Relaxed structures from a DFT study of the Σ5 (310)[001] symmetric tilt grain boundary in fluorite CoSi2

They can include metastable forms and reference structures, such as a clean host or a free molecule. Learned potentials proposed many of the starting structures, and made any amorphous part.

The cleaved cell (58 Co and 116 Si atoms, net moment 0.6 μB), relaxed in r2SCAN:
174
Lattice="10.6311 0 0 0 8.4046 0 0 0 37.8159" pbc="T T F"
Si 0.02 1.429 6.641
Co 5.338 1.446 6.984
Si 1.262 5.715 7.018
Si 9.411 5.708 7.02
Si 4.098 5.77 7.029
Si 6.574 5.761 7.038
Co 2.687 4.123 7.685
Co 7.987 4.117 7.686
Si 1.403 8.189 7.763
Si 4.006 8.173 7.761
Si 6.673 8.18 7.771
Si 9.266 8.195 7.775
Si 1.337 2.407 8.546
Si 4.009 2.425 8.553
Si 6.663 2.422 8.555
Si 9.334 2.404 8.551
Co 0.016 6.615 8.698
Co 5.34 6.565 8.798
Co 2.675 0.716 9.394
Co 7.998 0.722 9.414
Si 1.372 4.896 9.427
Si 3.981 4.858 9.433
Si 6.69 4.853 9.435
Si 9.298 4.897 9.43
Co 0.022 3.23 10.245
Co 5.333 3.21 10.288
Si 1.368 7.445 10.314
Si 9.305 7.446 10.321
Si 3.978 7.471 10.334
Si 6.692 7.475 10.335
Si 1.349 1.541 11.089
Si 3.996 1.544 11.109
Si 6.667 1.548 11.117
Si 9.323 1.549 11.107
Co 2.692 5.739 11.126
Co 7.976 5.739 11.125
Si 1.353 4.043 11.942
Si 9.306 4.037 11.927
Si 4.003 4.048 11.977
Si 6.651 4.057 11.978
Co 0.027 8.269 11.977
Co 5.332 8.278 12.005
Co 2.668 2.357 12.796
Co 7.987 2.375 12.809
Si 1.361 6.587 12.82
Si 6.667 6.588 12.846
Si 9.312 6.593 12.812
Si 4 6.582 12.864
Si 1.36 0.676 13.644
Si 9.321 0.698 13.619
Co 10.626 4.884 13.59
Si 4.017 0.719 13.681
Si 6.649 0.721 13.674
Co 5.321 4.886 13.691
Si 1.291 3.166 14.432
Si 3.934 3.242 14.478
Si 6.699 3.243 14.487
Si 9.341 3.181 14.462
Co 8.025 7.467 14.535
Co 2.681 7.449 14.56
Si 1.33 5.75 15.233
Si 6.732 5.705 15.274
Si 9.331 5.729 15.286
Co 0.01 1.402 15.355
Co 5.32 1.627 15.417
Si 3.971 5.662 15.42
Co 2.47 4.043 16.148
Si 6.66 8.317 16.133
Co 8.084 4.056 16.226
Si 4.033 8.321 16.171
Si 9.362 8.114 16.34
Si 1.355 8.127 16.352
Si 1.433 2.171 16.907
Si 9.239 2.181 16.897
Co 5.45 6.561 16.919
Si 6.732 2.352 16.963
Si 3.947 2.538 16.972
Co 0.076 6.285 17.076
Co 10.612 3.723 17.727
Si 6.384 4.642 17.991
Co 4.042 4.784 18.026
Si 8.877 5.294 18.126
Co 2.731 0.778 18.232
Si 1.798 5.145 18.17
Si 3.663 7.067 18.202
Si 7.248 7.146 18.17
Co 8.013 0.842 18.265
Si 0.061 6.962 19.151
Si 1.295 2.669 19.345
Si 3.937 2.686 19.348
Si 9.306 2.706 19.336
Si 6.725 2.504 19.367
Co 5.474 6.501 19.415
Co 7.832 4.405 20.028
Si 1.42 0.255 20.15
Si 4.041 0.044 20.165
Si 6.638 0.031 20.171
Si 9.24 0.232 20.159
Co 2.633 4.326 20.16
Co 5.319 1.778 20.913
Co 10.605 1.849 21.003
Si 1.361 5.998 21.003
Si 9.257 6.003 20.964
Si 3.98 5.969 21.075
Si 6.677 6.003 21.207
Si 1.331 3.518 21.844
Si 9.24 3.534 21.806
Co 2.653 7.717 21.832
Si 3.996 3.481 21.854
Si 6.612 3.489 21.85
Co 8.006 7.725 21.866
Co 10.598 5.205 22.63
Si 1.305 0.981 22.703
Si 3.99 0.989 22.679
Si 6.637 0.986 22.685
Si 9.312 1.003 22.719
Co 5.306 5.148 22.779
Co 2.663 2.665 23.512
Co 7.95 2.679 23.513
Si 1.312 6.875 23.527
Si 3.973 6.868 23.532
Si 9.312 6.879 23.54
Si 6.638 6.885 23.561
Si 1.328 4.369 24.312
Si 9.289 4.364 24.339
Co 10.612 0.127 24.421
Co 5.311 0.168 24.368
Si 3.971 4.324 24.434
Si 6.639 4.336 24.45
Si 1.31 1.832 25.168
Si 3.982 1.844 25.211
Si 6.635 1.849 25.228
Si 9.28 1.834 25.213
Co 2.632 6.039 25.225
Co 7.985 6.06 25.214
Co 0.024 3.526 25.987
Si 3.957 7.725 26.01
Si 6.662 7.737 26.048
Si 1.296 7.706 26.114
Si 9.289 7.747 26.143
Co 5.305 3.499 26.177
Si 9.348 5.23 26.838
Co 2.607 1.017 26.869
Si 1.311 5.218 26.905
Si 3.932 5.195 26.913
Si 6.682 5.202 26.903
Co 7.938 1.046 26.961
Si 1.309 2.71 27.712
Si 9.328 2.709 27.663
Co 5.313 6.857 27.686
Si 3.922 2.655 27.759
Si 6.596 2.735 27.948
Co 10.627 6.849 27.877
Si 3.932 0.11 28.405
Si 6.557 0.162 28.518
Co 8.126 4.444 28.517
Si 1.296 0.249 28.661
Si 9.258 0.239 28.72
Co 2.6 4.429 28.677
Co 10.583 2.001 29.417
Co 0.015 4.61 29.404
Si 3.977 6.143 29.37
Si 6.576 5.884 29.458
Si 9.108 6.254 29.469
Si 1.468 6.313 29.594
Co 4.944 1.556 29.741
Co 6.513 3.507 30.141
Si 4.209 3.606 30.059
Si 8.829 3.191 30.205
Co 7.704 7.804 30.238
Co 2.852 7.931 30.201
Si 1.613 3.226 30.292
Si 7.006 1.454 30.736
Si 3.042 1.525 31.175

The cleaved cell (58 Co and 116 Si atoms, net moment 1.7 μB), relaxed in r2SCAN:
174
Lattice="10.6311 0 0 0 8.4046 0 0 0 37.8159" pbc="T T F"
Si 0.002 1.458 6.702
Co 5.287 1.544 7.012
Si 9.38 5.757 7.029
Si 1.231 5.733 7.069
Si 3.943 5.684 7.087
Co 2.619 4.09 7.75
Co 7.981 4.106 7.763
Si 1.393 8.201 7.793
Si 9.231 8.188 7.776
Si 3.967 8.311 7.8
Si 6.637 8.359 7.861
Co 5.33 6.613 8.501
Si 1.3 2.392 8.62
Si 3.97 2.442 8.607
Si 6.647 2.429 8.605
Si 9.29 2.437 8.599
Co 0.003 6.641 8.75
Si 6.647 4.936 9.409
Si 9.269 4.932 9.448
Co 2.664 0.719 9.469
Co 7.995 0.735 9.478
Si 1.345 4.914 9.474
Si 3.985 4.905 9.453
Co 5.309 3.258 10.309
Co 10.618 3.26 10.281
Si 4.026 7.433 10.253
Si 6.638 7.436 10.267
Si 1.35 7.468 10.351
Si 9.291 7.475 10.359
Si 1.317 1.569 11.132
Si 3.998 1.561 11.129
Si 6.642 1.581 11.129
Co 2.698 5.779 11.137
Co 7.944 5.772 11.138
Si 9.318 1.569 11.15
Si 1.348 4.075 11.965
Si 3.99 4.085 11.997
Si 6.632 4.093 11.981
Si 9.276 4.074 11.954
Co 0.017 8.29 12.029
Co 5.322 8.269 11.963
Co 2.668 2.385 12.809
Co 7.961 2.405 12.823
Si 1.353 6.597 12.836
Si 9.295 6.604 12.826
Si 3.996 6.601 12.877
Si 6.654 6.607 12.859
Si 9.282 0.725 13.633
Co 10.615 4.9 13.616
Si 1.378 0.694 13.67
Si 4.015 0.728 13.672
Si 6.627 0.729 13.668
Co 5.311 4.908 13.71
Si 1.276 3.179 14.449
Si 9.325 3.199 14.484
Si 3.93 3.257 14.496
Si 6.682 3.261 14.506
Co 2.682 7.459 14.576
Co 8.013 7.486 14.552
Si 6.722 5.721 15.29
Si 9.32 5.749 15.308
Si 1.325 5.765 15.257
Co 10.622 1.397 15.356
Co 5.31 1.635 15.425
Si 3.96 5.671 15.442
Si 6.649 8.33 16.149
Co 2.46 4.048 16.162
Co 8.067 4.074 16.247
Si 4.027 8.334 16.187
Si 1.344 8.139 16.367
Si 9.346 8.125 16.374
Si 1.404 2.187 16.915
Si 9.239 2.201 16.907
Co 5.44 6.574 16.937
Si 6.723 2.365 16.972
Si 3.931 2.54 16.983
Co 0.066 6.302 17.098
Co 10.599 3.744 17.759
Si 6.369 4.648 18.014
Co 4.032 4.795 18.037
Si 8.862 5.316 18.139
Co 2.718 0.79 18.238
Si 1.79 5.16 18.176
Si 3.649 7.077 18.217
Si 7.239 7.159 18.189
Co 8.003 0.861 18.274
Si 0.05 6.97 19.178
Si 6.713 2.516 19.384
Si 1.285 2.681 19.356
Si 3.923 2.696 19.362
Si 9.291 2.719 19.351
Co 5.461 6.512 19.427
Co 7.825 4.416 20.045
Si 6.624 0.042 20.189
Si 4.031 0.055 20.178
Si 9.226 0.244 20.172
Si 1.411 0.268 20.164
Co 2.617 4.339 20.172
Co 5.304 1.787 20.927
Co 10.595 1.867 21.01
Si 1.344 6.005 21.032
Si 9.251 6.011 20.999
Si 3.961 5.983 21.082
Si 6.672 6.019 21.215
Si 9.228 3.547 21.824
Co 2.648 7.727 21.845
Si 1.321 3.533 21.867
Si 3.981 3.49 21.865
Si 6.598 3.498 21.861
Co 7.989 7.738 21.883
Si 1.312 1.003 22.69
Si 3.984 1 22.708
Si 6.616 0.994 22.712
Si 9.287 1.028 22.708
Co 10.586 5.205 22.669
Co 5.291 5.163 22.767
Co 2.651 2.679 23.528
Co 7.936 2.692 23.525
Si 1.315 6.875 23.539
Si 3.966 6.875 23.553
Si 6.622 6.888 23.583
Si 9.281 6.882 23.567
Co 5.294 0.158 24.403
Co 10.615 0.165 24.359
Si 3.955 4.341 24.423
Si 6.626 4.345 24.433
Si 1.306 4.367 24.368
Si 9.278 4.362 24.382
Si 9.277 1.848 25.212
Si 1.305 1.851 25.192
Si 3.984 1.859 25.226
Si 6.612 1.862 25.243
Co 2.648 6.033 25.254
Co 7.936 6.04 25.25
Si 1.358 7.77 26.008
Si 9.238 7.769 26.024
Co 10.622 3.52 26.08
Co 5.293 3.556 26.137
Si 3.969 7.731 26.095
Si 6.591 7.711 26.117
Co 2.64 1.043 26.891
Co 7.927 1.013 26.912
Si 1.307 5.218 26.924
Si 9.298 5.217 26.88
Si 3.906 5.192 26.975
Si 6.668 5.205 26.973
Co 10.629 6.987 27.608
Si 9.304 2.654 27.738
Si 1.286 2.672 27.763
Si 3.954 2.704 27.763
Si 6.649 2.73 27.817
Co 5.243 6.847 27.867
Si 6.636 0.13 28.598
Si 1.268 0.224 28.556
Si 3.929 0.211 28.586
Si 9.239 0.187 28.626
Co 8.121 4.379 28.648
Co 2.526 4.365 28.763
Si 9.393 6.166 29.233
Si 1.227 6.152 29.367
Co 5.298 1.809 29.47
Co 10.579 1.861 29.502
Si 6.537 5.899 29.453
Si 3.797 6.168 29.454
Si 4.199 3.64 30.141
Si 1.77 2.89 30.346
Si 8.758 2.917 30.337
Co 10.577 4.345 30.259
Co 7.917 7.548 30.281
Co 2.517 7.827 30.262
Co 6.56 3.639 30.419
Si 6.989 1.17 30.843
Si 3.63 1.25 30.888
Si 8.244 5.242 31.113
